Relaxed point defects in TiCaCu2O4 (P2/c)

Each is one defect in a periodic cell, named by the atoms that it adds and removes. Nearby atoms may have rearranged, and its site needn't be the most stable one. Unless it was free, the lattice is the bulk crystal's, which may come from another functional.

Ti in place of one O atom (Ca8Cu16O31Ti9, charge -4), loosely relaxed in r2SCAN:
64
Lattice="4.2909 -6.65 5.2153 4.2909 6.65 5.2153 -3.4407 0 10.435" pbc="T T T"
Ti 1.143 -0.739 2.911
O 3.404 4.473 4.176
Cu 1.672 -2.906 4.343
Cu 1.664 1.257 4.297
O 3.568 0.622 4.604
Cu 1.02 -0.674 5.654
O -1.037 -0.667 5.971
O 4.989 2.311 6.198
Ca 3.69 -2.51 6.422
Ca 3.373 4.12 6.387
Ti 3.881 -5.76 6.476
Cu 0.842 2.072 6.484
Ti 3.867 0.759 6.554
O 2.566 2.119 7.012
O 2.688 -4.478 7.141
O 2.526 -0.641 7.151
O 4.368 0.573 8.449
O 4.319 4.449 8.406
O -1.734 0.675 8.513
O 4.265 -2.181 8.673
Cu 5.985 -3.037 8.994
Ti 3.083 -0.815 9.043
Cu -0.008 0.636 9.142
Ca 3.143 -4.102 9.248
Cu -0.007 -2.147 9.197
Cu 6.013 1.34 9.227
Ca 3.25 2.469 9.188
Ti 2.993 5.887 9.183
O 1.864 4.294 9.449
O 1.772 -2.232 9.499
O 1.724 0.731 9.74
O 7.762 0.595 9.758
O 3.431 -0.613 11.033
O -2.562 -0.844 11.217
Cu -0.675 -0.673 11.343
Cu 5.272 2.352 11.422
O 3.342 -4.413 11.5
O 3.338 2.257 11.502
Ca 2.152 -2.43 11.743
Ti 2.049 0.911 11.69
Ca 2 4.148 11.744
Ti 2.133 -5.86 11.793
Cu 5.075 -0.482 11.819
O 0.83 -4.416 12.039
O 0.742 2.2 12.115
O 0.889 -0.623 12.328
O 6.796 -0.548 12.427
Cu -1.211 1.889 12.441
O 2.599 0.686 13.669
O 2.593 -2.229 13.982
O 2.537 4.401 13.971
Ca 1.195 -4.122 14.263
Cu 4.383 -2.15 14.283
Cu 4.334 0.617 14.28
Ti 1.322 -0.785 14.36
Ca 1.291 2.48 14.364
Ti 1.21 5.816 14.41
O -0.004 -2.071 14.471
O 6.056 0.719 14.952
O 1.717 -0.753 16.343
O 1.63 -4.357 16.416
Cu 3.426 -0.618 16.941
Cu 3.306 2.236 17.103
O 5.101 -0.635 17.644

Ti in place of one O atom (Ca8Cu16O31Ti9, charge +3, atomic moments summing to 0.8 μB), loosely relaxed in r2SCAN:
64
Lattice="4.2909 -6.65 5.2153 4.2909 6.65 5.2153 -3.4407 0 10.435" pbc="T T T"
O -0.133 0.514 3.153
Cu 1.58 0.547 3.924
Cu 1.599 -2.136 4.073
O 3.389 -2.259 4.184
O 3.321 0.588 4.59
O 3.226 4.507 4.605
O -0.896 -0.495 5.917
Cu 1.218 1.951 6.109
Ca 3.677 -2.518 6.436
Ti 3.893 -5.762 6.473
Cu 0.847 -0.522 6.49
Ti 3.996 0.809 6.541
Ca 4.331 4.111 6.709
O 2.883 2.285 6.845
O 2.546 -4.489 6.918
O 2.555 -0.638 7.19
Cu 5.936 -2.279 8.298
O -1.789 0.563 8.422
O 4.26 0.64 8.469
O 4.122 4.412 8.957
Ti 2.751 5.722 9.001
Ti 2.863 -0.68 9.105
Cu -0.079 0.467 9.13
Cu 5.991 0.505 9.055
Ca 2.867 2.471 9.12
Ca 2.936 -4.312 9.195
Cu -0.02 -2.224 9.246
O 1.845 -2.244 9.395
O 7.681 0.649 9.748
O 1.649 4.375 9.692
O 1.653 0.588 9.85
Ti 5.487 -2.059 10.678
O 3.892 -0.86 10.793
O 4.223 -3.452 10.904
O -2.574 -0.578 11.101
O 3.331 2.104 11.379
Cu -0.825 -0.54 11.638
Ca 2.316 -2.373 11.699
Ti 1.89 -6.167 11.803
Cu 5.088 2.114 11.754
O 1.22 -4.407 11.888
Ti 1.891 0.998 11.866
Cu -1.015 2.518 11.913
Ca 2.425 4.137 11.885
O 0.8 2.414 12.162
O 6.6 -1.08 12.315
O 0.867 -0.63 12.319
Cu 4.818 -0.229 12.402
O 2.424 0.763 13.723
O 2.467 -2.173 13.965
Ca 1.264 -4.168 14.232
O 2.432 4.379 14.202
Ti 1.155 -0.842 14.332
Ca 0.967 2.528 14.448
Cu 4.194 -2.092 14.471
Cu 4.122 0.696 14.467
Ti 1.123 5.746 14.476
O 5.892 0.551 15.002
O 1.649 -0.725 16.232
O 1.583 -4.395 16.496
O 1.901 2.083 16.548
Cu 3.709 2.094 16.698
Cu 3.347 -0.85 16.901
O 5.033 -0.867 17.641

Ti in place of one O atom (Ca8Cu16O31Ti9, charge +5, atomic moments summing to 0.7 μB), loosely relaxed in r2SCAN:
64
Lattice="4.2909 -6.65 5.2153 4.2909 6.65 5.2153 -3.4407 0 10.435" pbc="T T T"
O -0.172 0.503 3.151
Cu 1.561 0.516 3.918
Cu 1.581 -2.14 4.091
O 3.368 -2.275 4.208
O 3.307 0.587 4.59
O 3.176 4.472 4.62
O -0.934 -0.493 5.907
Cu 1.3 2.03 6.035
Ti 3.93 -5.716 6.502
Ca 3.631 -2.486 6.461
Cu 0.802 -0.49 6.488
Ti 3.996 0.791 6.548
Ca 4.346 4.089 6.722
O 2.547 -4.489 6.919
O 2.911 2.266 6.893
O 2.504 -0.612 7.185
Cu 6.365 -2.176 8.245
O -1.849 0.527 8.453
O 4.273 0.542 8.471
O 4.11 4.425 8.965
Ti 2.713 5.674 9.027
Ti 2.747 -0.621 9.081
Cu 5.997 0.492 9.079
Ca 2.912 2.474 9.145
Ca 2.834 -4.356 9.207
Cu -0.137 0.478 9.17
Cu -0.013 -2.203 9.273
O 1.855 -2.233 9.407
O 1.629 4.336 9.716
O 7.675 0.643 9.799
O 1.6 0.636 9.852
O 4.382 -3.375 10.679
Ti 5.538 -1.939 10.67
O 3.923 -0.846 10.714
O -2.581 -0.566 11.12
O 3.326 2.074 11.408
Ca 2.39 -2.388 11.694
Cu -0.828 -0.553 11.66
Ti 1.86 -6.178 11.779
Cu 5.089 2.117 11.751
Cu -0.979 2.461 11.842
O 1.263 -4.402 11.851
Ti 1.861 1.007 11.888
Ca 2.436 4.127 11.913
O 0.791 2.44 12.209
O 6.494 -1.182 12.304
O 0.882 -0.653 12.294
Cu 4.765 -0.219 12.387
O 2.405 0.739 13.718
O 2.45 -2.178 13.961
Ca 1.243 -4.157 14.213
O 2.433 4.393 14.241
Ti 1.121 -0.864 14.315
Cu 4.166 -2.134 14.504
Cu 4.077 0.656 14.477
Ca 1.038 2.504 14.491
Ti 1.196 5.798 14.493
O 5.84 0.498 14.995
O 1.627 -0.754 16.229
O 1.595 -4.318 16.531
O 1.93 2.048 16.593
Cu 3.741 2.088 16.697
Cu 3.358 -0.781 16.793
O 5.002 -0.871 17.634

Ti in place of one O atom (Ca8Cu16O31Ti9, charge -1, atomic moments summing to 0.8 μB), loosely relaxed in r2SCAN:
64
Lattice="4.2909 -6.65 5.2153 4.2909 6.65 5.2153 -3.4407 0 10.435" pbc="T T T"
Ti 0.819 0.522 1.85
Cu 1.749 -1.906 3.948
Cu 1.648 0.727 4.215
O 3.591 0.67 4.599
O -0.952 -0.766 6.083
O 4.98 -4.497 6.238
Cu 0.91 -0.602 6.266
O 5.05 2.304 6.286
Cu 0.861 2.053 6.381
Ti 3.78 0.83 6.498
Ca 3.647 4.219 6.525
Ca 3.935 -2.423 6.552
O 2.354 -4.031 6.912
O 2.575 2.241 6.912
O 2.549 -0.674 7.141
O 4.235 0.576 8.435
O -1.738 0.64 8.482
O 4.307 4.345 8.713
O 4.228 -2.221 8.812
Cu 5.976 0.471 8.977
Cu -0.015 0.58 9.047
Ca 3.104 -4.24 9.088
Cu 0.012 -2.231 9.07
Ti 2.922 -0.864 9.131
Cu 6.019 -2.253 9.153
Ca 3.115 2.428 9.155
O 1.878 4.411 9.418
Ti 3.222 5.763 9.417
O 1.754 -2.341 9.501
O 7.733 0.638 9.565
O 1.652 0.686 9.735
O -2.392 -0.898 11.021
O 3.268 -0.651 11.017
Cu 5.095 -0.316 11.347
Ti 7.105 0.993 11.336
O 3.364 -4.488 11.365
O 3.155 2.25 11.414
Cu -0.647 -1.081 11.553
Ti 2.073 -5.823 11.737
Ti 1.935 0.808 11.721
Ca 1.814 4.074 11.681
Ca 2.253 -2.523 11.765
Cu 4.863 2.306 11.961
O 0.876 -4.399 12.156
O 0.696 2.127 12.231
O 0.906 -0.762 12.418
O 7.646 0.057 12.944
Cu -1.056 2.343 12.971
O 2.641 0.599 13.631
O 2.557 4.402 13.831
O 2.623 -2.257 14.042
Cu 4.439 0.566 14.114
Cu 4.408 -2.107 14.243
Ti 1.316 5.779 14.271
Ca 1.383 -4.16 14.402
Ti 1.372 -0.82 14.394
Ca 1.547 2.446 14.446
O 0.095 -2.183 14.717
O 0.09 4.373 14.687
O 6.068 0.6 15.027
O 1.754 -0.65 16.329
Cu 3.404 -0.599 17.032
Cu 3.375 2.232 17.107
O 5.113 -0.653 17.606

Ti in place of one O atom (Ca8Cu16O31Ti9, charge -3, atomic moments summing to 0.8 μB), loosely relaxed in r2SCAN:
64
Lattice="4.2909 -6.65 5.2153 4.2909 6.65 5.2153 -3.4407 0 10.435" pbc="T T T"
Ti 0.823 0.523 1.834
Cu 1.758 -1.69 3.941
Cu 1.648 0.857 4.163
O 3.52 4.396 4.318
O 3.605 0.663 4.595
Cu 0.975 -0.507 6.049
O 4.866 -4.526 6.106
O -0.965 -0.784 6.144
O 5.035 2.291 6.274
Cu 0.86 2.09 6.385
Ti 3.743 0.812 6.499
Ca 3.922 -2.449 6.556
Ca 3.659 4.248 6.571
O 2.574 2.26 6.917
O 2.366 -4.053 6.982
O 2.524 -0.675 7.161
O 4.205 0.584 8.444
O -1.747 0.65 8.494
O 4.348 4.261 8.745
O 4.189 -2.201 8.822
Cu 5.934 0.458 9.022
Ca 3.126 -4.24 9.126
Cu -0.024 -2.263 9.129
Ti 2.9 -0.863 9.126
Cu -0.039 0.608 9.081
Cu 6.001 -2.306 9.159
Ca 3.079 2.426 9.158
O 1.894 4.404 9.422
Ti 3.363 5.732 9.439
O 1.729 -2.342 9.526
O 7.716 0.623 9.521
O 1.63 0.692 9.751
O -2.366 -0.901 11.019
O 3.258 -0.638 11.02
Cu 5.109 -0.334 11.349
Ti 7.178 1.011 11.329
O 3.364 -4.471 11.378
O 3.178 2.255 11.414
Cu -0.643 -1.118 11.613
Ti 2.087 -5.887 11.719
Ti 1.963 0.812 11.742
Ca 1.832 4.082 11.677
Ca 2.255 -2.525 11.769
Cu 4.888 2.249 11.968
O 0.87 -4.401 12.11
O 0.702 2.124 12.201
O 0.927 -0.757 12.438
O 7.667 -0.07 12.891
Cu -1.065 2.411 12.938
O 2.666 0.624 13.65
O 2.536 4.374 13.837
O 2.64 -2.261 14.044
Cu 4.484 0.556 14.104
Cu 4.434 -2.108 14.224
Ca 1.337 -4.156 14.332
Ti 1.299 5.782 14.282
Ti 1.383 -0.823 14.406
Ca 1.481 2.454 14.447
O 0.108 -2.174 14.717
O 6.129 0.588 15.006
O 1.728 -0.659 16.359
Cu 3.37 -0.657 17.081
Cu 3.37 2.253 17.064
O 5.094 -0.676 17.6

Ti in place of one Ca atom (Ca7Cu16O32Ti9, charge +2), loosely relaxed in r2SCAN:
64
Lattice="4.2909 -6.65 5.2153 4.2909 6.65 5.2153 -3.4407 0 10.435" pbc="T T T"
O 0.029 0.706 3.225
Cu 1.741 0.605 3.908
Cu 1.695 -2.149 4.077
O 3.458 4.459 4.276
O 3.451 -2.268 4.587
O 3.467 0.595 4.578
O -0.858 -0.661 5.844
O 5.027 -4.099 6.22
Cu 0.885 -0.742 6.437
Ti 3.914 -5.79 6.523
Ti 3.798 -2.453 6.513
Ti 3.875 0.788 6.517
Cu 0.855 2.054 6.535
Ca 3.838 4.19 6.517
O 2.668 -4.046 6.806
O 2.623 2.137 6.879
O 2.625 -0.902 7.044
O 4.262 -2.281 8.43
O 4.267 0.587 8.459
O -1.727 0.654 8.474
O 4.253 4.463 8.749
Cu 6.016 -2.153 8.946
Ca 3.005 -4.164 9.108
Cu 0.007 -2.159 9.109
Ti 2.999 -0.833 9.147
Cu 0.007 0.582 9.087
Cu 5.993 0.594 9.135
Ca 3.029 2.475 9.122
Ti 2.999 5.849 9.139
O 1.766 4.446 9.441
O 1.783 -2.222 9.478
O 1.729 0.606 9.752
O 7.705 0.698 9.826
O 3.465 -0.711 11.022
O -2.591 -0.519 11.117
O 3.39 -4.436 11.371
O 3.394 2.165 11.408
Ti 2.151 -5.807 11.739
Ca 2.132 -2.504 11.74
Cu 5.17 -0.526 11.688
Ti 2.128 0.82 11.735
Cu 5.178 2.344 11.706
Ca 2.139 4.169 11.733
Cu -0.882 -0.539 11.787
Cu -0.92 2.322 11.765
O 0.894 -4.44 12.088
O 0.873 2.175 12.054
O 6.876 -0.488 12.357
O 0.823 -0.699 12.452
O 2.556 0.611 13.718
O 2.496 -2.235 13.994
O 2.511 4.449 14.021
Ti 1.312 -0.827 14.342
Ca 1.255 2.484 14.334
Ti 1.258 5.844 14.3
Ca 1.261 -4.159 14.35
Cu 4.272 -2.157 14.355
Cu 4.274 0.587 14.384
O 6.006 0.658 15
O 1.641 -0.891 16.415
O 1.658 2.154 16.585
Cu 3.428 2.062 16.925
Cu 3.378 -0.736 17.028
O 5.125 -0.661 17.613

Ti in place of one Ca atom (Ca7Cu16O32Ti9, charge +1, atomic moments summing to 0.9 μB), loosely relaxed in r2SCAN:
64
Lattice="4.2909 -6.65 5.2153 4.2909 6.65 5.2153 -3.4407 0 10.435" pbc="T T T"
O 0.008 0.677 3.231
Cu 1.724 0.603 3.901
Cu 1.705 -2.148 4.078
O 3.452 4.455 4.263
O 3.468 -2.255 4.56
O 3.443 0.614 4.57
O -0.862 -0.662 5.853
O 5.037 -4.209 6.213
Ti 3.878 -5.8 6.518
Ti 3.852 -2.461 6.512
Cu 0.87 -0.687 6.472
Ti 3.861 0.801 6.514
Cu 0.861 2.106 6.532
Ca 3.857 4.192 6.513
O 2.684 -4.203 6.814
O 2.628 2.192 6.886
O 2.605 -0.764 7.098
O 4.24 -2.263 8.466
O 4.273 0.608 8.465
O -1.729 0.657 8.471
O 4.259 4.459 8.763
Cu 6.006 -2.159 8.94
Ca 3.005 -4.161 9.107
Cu -0.002 -2.16 9.114
Ti 2.958 -0.827 9.091
Cu 0 0.593 9.091
Cu 5.992 0.599 9.134
Ca 3.041 2.477 9.136
Ti 2.993 5.837 9.139
O 1.771 -2.233 9.474
O 1.76 4.432 9.452
O 1.718 0.626 9.752
O 7.708 0.67 9.804
O 3.444 -0.691 11.019
O -2.578 -0.553 11.1
O 3.392 -4.434 11.371
O 3.4 2.175 11.418
Ti 2.153 -5.808 11.736
Ca 2.14 -2.492 11.729
Cu 5.153 -0.565 11.683
Ti 2.139 0.807 11.73
Cu -0.908 2.268 11.747
Cu 5.187 2.274 11.73
Ca 2.139 4.163 11.728
Cu -0.872 -0.57 11.788
O 0.898 -4.437 12.088
O 0.882 2.179 12.057
O 0.84 -0.687 12.445
O 6.859 -0.545 12.37
O 2.559 0.618 13.72
O 2.495 -2.242 13.992
O 2.509 4.433 14.01
Ca 1.245 2.474 14.34
Ti 1.268 5.837 14.321
Ca 1.247 -4.164 14.358
Cu 4.27 -2.158 14.352
Ti 1.322 -0.822 14.382
Cu 4.275 0.587 14.383
O 6.006 0.656 14.998
O 1.674 -0.769 16.369
O 1.658 2.188 16.588
Cu 3.427 2.103 16.928
Cu 3.407 -0.692 16.997
O 5.14 -0.661 17.615

Ti in place of one Cu atom (Ca8Cu15O32Ti9, charge +3), loosely relaxed in r2SCAN:
64
Lattice="4.2909 -6.65 5.2153 4.2909 6.65 5.2153 -3.4407 0 10.435" pbc="T T T"
O 0.02 0.572 3.217
Cu 1.711 -2.383 3.922
Cu 1.718 0.489 3.909
O 3.169 4.546 4.164
O 3.468 -2.294 4.321
O 3.415 0.568 4.603
O -0.845 -0.689 5.852
Ti 3.807 -5.859 6.542
Ti 3.898 0.793 6.519
Ca 3.796 4.129 6.483
Ca 3.948 -2.517 6.574
Cu 0.866 -0.657 6.567
Cu 0.829 2.043 6.635
O 2.645 -4.432 6.931
O 2.615 2.136 6.879
O 2.617 -0.695 7.216
O -1.733 0.594 8.505
O 4.461 0.586 8.511
O 4.245 4.355 8.736
O 4.596 -2.051 8.886
Cu 0.021 -2.21 9.105
Ti 6.065 -0.975 9.132
Ti 2.898 -0.786 9.127
Cu 0 0.559 9.136
Cu 5.973 1.66 9.117
Ca 2.939 2.461 9.118
Ca 3.207 -4.187 9.182
Ti 3.05 5.768 9.158
O 1.844 -2.296 9.426
O 1.751 4.443 9.481
O 7.458 0.533 9.734
O 1.732 0.586 9.765
O -2.636 -0.692 11.025
O 3.438 -0.676 11.091
O 3.366 -4.484 11.448
O 3.414 2.195 11.37
Cu -0.849 2.043 11.613
Ti 2.07 -5.832 11.656
Ca 2.115 -2.509 11.733
Cu -0.888 -0.649 11.691
Cu 5.189 2.195 11.687
Ca 2.14 4.13 11.736
Cu 5.124 -0.658 11.774
Ti 2.217 0.815 11.819
O 0.905 2.16 12.025
O 0.86 -4.456 12.095
O 0.818 -0.688 12.412
O 6.835 -0.689 12.379
O 2.56 0.663 13.713
O 2.513 -2.226 13.997
O 2.479 4.342 14.03
Ca 1.308 -4.192 14.34
Cu 4.277 -2.15 14.349
Ti 1.22 -0.883 14.315
Cu 4.292 0.616 14.343
Ca 1.097 2.445 14.291
Ti 1.439 5.843 14.335
O 6.025 0.679 14.978
O 1.738 -0.681 16.318
O 1.635 2.214 16.544
O 1.654 -4.537 16.569
Cu 3.442 -0.645 16.937
Cu 3.376 2.183 17.008
O 5.13 -0.676 17.614

Ti in place of one Cu atom (Ca8Cu15O32Ti9, charge +2, atomic moments summing to 0.9 μB), loosely relaxed in r2SCAN:
64
Lattice="4.2909 -6.65 5.2153 4.2909 6.65 5.2153 -3.4407 0 10.435" pbc="T T T"
O 0.025 0.579 3.22
Cu 1.711 -2.388 3.92
Cu 1.717 0.496 3.912
O 3.24 4.531 4.165
O 3.467 -2.291 4.329
O 3.409 0.58 4.602
O -0.835 -0.686 5.848
Ti 3.793 -5.861 6.535
Ti 3.919 0.79 6.522
Ca 3.763 4.136 6.472
Ca 3.982 -2.511 6.582
Cu 0.876 -0.655 6.556
Cu 0.83 2.043 6.639
O 2.65 -4.416 6.931
O 2.617 2.126 6.883
O 2.62 -0.701 7.214
O -1.737 0.597 8.51
O 4.458 0.585 8.514
O 4.245 4.35 8.727
O 4.519 -2.084 8.881
Cu 0.014 -2.213 9.107
Ti 2.904 -0.811 9.129
Cu -0.004 0.562 9.138
Cu 5.984 1.652 9.104
Ca 2.944 2.452 9.12
Ti 3.05 5.771 9.149
Ca 3.213 -4.181 9.184
Ti 6.047 -1.011 9.153
O 1.825 -2.304 9.438
O 1.756 4.435 9.481
O 7.48 0.545 9.74
O 1.732 0.585 9.759
O -2.636 -0.695 11.031
O 3.406 -0.672 11.109
O 3.418 2.199 11.366
O 3.368 -4.481 11.451
Cu -0.847 2.045 11.608
Ti 2.062 -5.84 11.658
Ca 2.117 -2.512 11.741
Cu -0.893 -0.65 11.699
Cu 5.196 2.184 11.676
Ca 2.147 4.131 11.731
Cu 5.09 -0.637 11.836
Ti 2.221 0.809 11.814
O 0.906 2.166 12.021
O 0.859 -4.449 12.099
O 0.815 -0.685 12.412
O 6.833 -0.669 12.408
O 2.551 0.666 13.715
O 2.509 -2.233 13.998
O 2.485 4.341 14.021
Ca 1.3 -4.2 14.342
Cu 4.278 -2.148 14.348
Ti 1.224 -0.878 14.324
Cu 4.292 0.611 14.341
Ca 1.087 2.457 14.288
Ti 1.417 5.831 14.333
O 6.032 0.678 14.974
O 1.736 -0.662 16.284
O 1.632 2.23 16.544
O 1.655 -4.541 16.569
Cu 3.474 -0.619 16.873
Cu 3.372 2.177 17.018
O 5.168 -0.668 17.586
